Relaxed structures: In0.375Al0.375Ga0.25As0.0625P0.6875Sb0.25/InP on InP(110)

Each layer is strained to the substrate's lattice, and an alloy is one quasirandom cell.

Bulk In0.375Al0.375Ga0.25As0.0625P0.6875Sb0.25, strained in its (110) plane (6 Al, 1 As, 4 Ga, 6 In, 11 P and 4 Sb atoms), relaxed in r2SCAN+rVV10:
32
Lattice="8.3226 0 0 0 11.77 0 0 0 8.0976" pbc="T T T"
P 2.001 4.481 1.009
Al 4.148 5.815 0.989
Al 0.007 5.886 1.018
P 2 10.02 1.011
P 6.291 10.238 1.01
In 4.107 11.479 1.047
In 0.008 11.753 1.023
P 6.295 4.613 1.096
Al 1.909 2.998 2.897
Al 2 8.614 2.921
Sb 4.202 1.693 2.969
Al 6.398 3.189 3.027
P 0.065 7.243 2.997
As 4.11 7.285 3.014
In 6.337 8.773 3.048
P 8.274 1.611 3.075
P 6.302 4.627 4.986
Sb 1.956 10.168 5.05
In 4.279 11.656 5.022
Ga 8.276 0.163 5.054
Sb 2.045 4.465 5.069
Ga 4.249 5.924 5.093
Ga 8.264 6.007 5.053
P 6.438 10.353 5.071
P 0.039 1.514 7.048
Sb 4.076 1.575 7.145
In 6.363 3.133 7.097
P 0.057 7.235 7.12
P 4.118 7.252 7.115
In 6.292 8.74 7.084
Al 1.889 2.994 7.231
Ga 2.046 8.592 7.175

A superlattice of the two layers (12 Al, 2 As, 8 Ga, 44 In, 54 P and 8 Sb atoms), relaxed in r2SCAN:
128
Lattice="8.3226 0 0 0 11.77 0 0 0 32.8405" pbc="T T T"
P 6.271 10.296 0.937
In 4.143 11.661 0.864
P 2.044 4.542 1.037
Al 0.005 5.885 1.02
In 8.318 0.036 1.081
P 6.285 4.571 1.069
Al 4.166 5.825 1.058
P 2.037 10.211 1.082
Sb 4.204 1.759 2.887
Al 1.904 3.048 2.896
Al 2.011 8.683 2.9
Al 6.397 3.245 3.048
P 0.059 7.307 2.959
As 4.119 7.349 3.023
In 6.326 8.852 3.002
P 8.262 1.674 3.104
In 4.267 11.705 4.939
P 6.303 4.701 4.98
Ga 8.267 6.083 5.027
Sb 1.946 10.215 5.041
P 6.433 10.412 5.043
Ga 8.274 0.217 5.062
Sb 2.045 4.53 5.057
Ga 4.248 5.993 5.091
P 0.044 1.577 7.042
Sb 4.081 1.623 7.086
In 6.364 3.189 7.076
P 0.056 7.303 7.098
P 4.116 7.319 7.103
In 6.286 8.808 7.065
Al 1.896 3.052 7.215
Ga 2.048 8.657 7.168
In 0.011 0.047 9.109
P 2.004 4.539 9.089
Al 0.007 5.943 9.082
Al 4.146 5.874 9.055
P 2.008 10.095 9.091
P 6.289 10.307 9.092
In 4.111 11.566 9.135
P 6.291 4.673 9.165
Al 1.906 3.075 10.99
Al 2.002 8.676 10.985
P 8.271 1.691 11.144
Sb 4.193 1.76 11.091
Al 6.393 3.259 11.096
P 0.069 7.303 11.053
As 4.105 7.342 11.062
In 6.333 8.829 11.124
P 6.304 4.698 13.047
Ga 8.271 0.232 13.102
Ga 4.244 5.991 13.134
Ga 8.269 6.082 13.114
Sb 1.947 10.255 13.09
P 6.438 10.433 13.133
Sb 2.042 4.518 13.184
In 4.276 11.72 13.157
P 0.027 1.515 15.118
In 6.374 3.151 15.11
P 0.056 7.38 15.124
P 4.12 7.409 15.07
Ga 2.061 8.704 15.218
In 6.279 8.869 15.17
Sb 4.107 1.592 15.331
Al 1.894 2.965 15.307
In 4.131 5.866 17.149
P 2.036 4.356 17.212
In 0.012 5.909 17.237
P 2.057 10.111 17.163
In 0.024 11.707 17.173
P 6.258 4.463 17.271
P 6.27 10.23 17.304
In 4.139 11.592 17.417
P 0.011 1.396 19.278
In 2.078 2.892 19.316
In 6.24 2.871 19.285
P 4.145 7.283 19.292
In 2.072 8.768 19.336
P 4.148 1.4 19.406
P 0.01 7.297 19.366
In 6.245 8.736 19.359
P 2.082 4.343 21.409
P 6.238 4.327 21.393
In 4.163 5.815 21.387
In 8.318 5.798 21.421
P 2.082 10.245 21.412
P 6.236 10.233 21.423
In 8.317 11.712 21.389
In 4.163 11.716 21.477
P 4.161 1.422 23.532
P 8.321 1.406 23.484
In 2.077 2.882 23.496
In 6.244 2.886 23.499
P 4.162 7.28 23.485
P 8.321 7.278 23.5
In 2.077 8.753 23.486
In 6.244 8.754 23.496
P 2.077 4.352 25.579
P 6.245 4.352 25.589
In 0 5.827 25.597
In 4.161 5.824 25.589
P 2.078 10.224 25.574
P 6.245 10.23 25.572
In 0.001 11.705 25.572
In 4.16 11.692 25.575
P 4.162 1.404 27.631
P -0.001 1.389 27.674
In 2.078 2.869 27.652
In 6.245 2.874 27.67
P 4.164 7.302 27.679
P 8.32 7.299 27.681
In 2.078 8.77 27.67
In 6.245 8.774 27.657
P 2.084 4.37 29.708
In 4.164 11.713 29.7
P 6.238 4.352 29.751
In 4.165 5.834 29.769
In 8.319 5.815 29.755
P 2.086 10.219 29.773
P 6.238 10.215 29.757
In 8.322 11.703 29.779
P 4.149 1.471 31.723
P 0.015 1.476 31.828
In 2.082 2.972 31.826
In 2.072 8.721 31.846
In 6.251 8.693 31.812
In 6.243 2.944 31.883
P 0.008 7.216 31.895
P 4.156 7.207 31.942
